Relaxed structures: GaAs/Al0.3125Ga0.6875As0.75Sb0.25 on GaAs(001)

Each layer is strained to the substrate's lattice, and an alloy is one quasirandom cell.

Bulk Al0.3125Ga0.6875As0.75Sb0.25, strained in its (001) plane (5 Al, 12 As, 11 Ga and 4 Sb atoms), relaxed in r2SCAN+rVV10:
32
Lattice="7.9917 0 0 0 7.9917 0 0 0 11.7677" pbc="T T T"
Ga 3.923 3.987 0.639
Ga 0.081 4.005 0.657
Al 0.005 0.005 0.773
Ga 3.994 0.013 0.753
As 2.014 0.018 2.172
As 5.979 0.028 2.172
As 2.017 3.975 2.17
Sb 5.984 3.985 2.194
Al 2.011 1.973 3.644
Al 2.092 6.01 3.553
Al 5.987 1.88 3.745
Ga 5.895 6.112 3.657
As 0.025 1.897 5.111
As 3.976 1.949 5.13
Sb 0.016 6.033 5.123
As 3.965 6.053 5.125
Al 7.986 3.858 6.513
Ga 3.996 4.002 6.464
Ga 3.981 0.008 6.656
Ga 0.01 0.058 6.745
As 2.016 0.024 8.129
As 5.974 0.024 8.134
Sb 2.01 3.991 8.113
Sb 5.976 3.989 8.117
Ga 2.015 1.91 9.643
Ga 1.999 6.102 9.617
Ga 5.995 6.086 9.64
Ga 5.976 1.925 9.662
As 0.014 1.958 11.06
As 3.982 1.953 11.063
As 0.018 6.048 11.056
As 3.981 6.042 11.054

A superlattice of the two layers (9 Al, 42 As, 39 Ga and 6 Sb atoms), relaxed in r2SCAN:
96
Lattice="7.9917 0 0 0 7.9917 0 0 0 34.6051" pbc="T T T"
Ga 3.995 3.994 0.635
Ga 3.968 0.007 0.659
Ga 0.026 0.082 0.743
Ga 7.988 3.91 0.715
As 2.018 0.02 2.136
As 5.973 0.018 2.086
As 2.015 3.981 2.095
As 5.972 3.977 2.091
Ga 2.021 2.01 3.542
Ga 5.968 1.996 3.524
Ga 1.998 5.987 3.509
Ga 5.992 5.996 3.49
As 7.986 2.001 4.919
As 3.999 5.992 4.92
As 7.987 5.992 4.915
As 3.999 2.002 4.963
Ga 7.99 0.001 6.334
Ga 7.988 3.997 6.338
Ga 3.996 7.984 6.349
Ga 3.998 4.006 6.352
As 1.994 3.999 7.756
As 5.997 4 7.758
As 1.994 7.989 7.756
As 5.996 7.989 7.756
Ga 1.997 1.998 9.169
Ga 5.994 2 9.167
Ga 1.995 5.994 9.173
Ga 5.996 5.993 9.17
As 3.999 1.999 10.583
As 7.989 1.999 10.583
As 3.998 5.993 10.583
As 7.989 5.992 10.583
Ga 4.004 -0.001 11.996
Ga 0 3.998 11.998
Ga 3.996 3.996 12.001
Ga 7.983 7.989 11.991
As 1.995 3.999 13.412
As 5.997 3.999 13.417
As 1.994 7.987 13.384
As 5.998 7.987 13.424
Ga 1.985 1.981 14.798
Ga 6.004 2.003 14.831
Ga 1.998 6.008 14.814
Ga 5.997 5.986 14.847
As 3.978 1.987 16.2
As 3.98 6.002 16.245
As 0.017 1.986 16.252
As 0.021 6.006 16.255
Ga 0.088 3.998 17.65
Ga 3.92 3.971 17.61
Al 0.007 -0.001 17.695
Ga 3.994 0.023 17.652
As 2.02 0.02 19.094
As 5.975 0.03 19.09
As 2.024 3.968 19.146
Sb 5.98 3.975 19.16
Al 2.098 6.019 20.494
Al 2.013 1.959 20.593
Ga 5.891 6.118 20.59
Al 5.986 1.863 20.691
As 0.024 1.891 22.054
As 3.977 1.941 22.076
Sb 0.014 6.037 22.055
As 3.966 6.055 22.067
Al 7.986 3.86 23.447
Ga 3.996 4 23.405
Ga 3.982 0.004 23.601
Ga 0.012 0.054 23.687
As 2.016 0.02 25.069
As 5.976 0.021 25.071
Sb 2.008 3.99 25.054
Sb 5.979 3.991 25.057
Ga 2.013 1.904 26.582
Ga 5.978 1.92 26.598
Ga 1.999 6.103 26.561
Ga 5.995 6.091 26.582
As 0.013 1.949 28
As 3.984 1.943 27.997
As 0.017 6.055 27.999
As 3.982 6.052 27.997
Ga 0.081 4.004 29.347
Ga 3.923 3.985 29.323
Al 0.005 0.004 29.495
Ga 3.995 0.017 29.48
As 2.019 3.974 30.845
As 2.01 0.022 30.906
As 5.983 0.03 30.909
Sb 5.982 3.982 30.872
Al 2.096 5.982 32.249
Al 2.003 2.007 32.348
Ga 5.895 6.084 32.361
Al 5.994 1.911 32.457
As 0.028 1.984 33.829
As 3.971 1.99 33.821
Sb 0.021 6.004 33.818
As 3.961 6.008 33.823
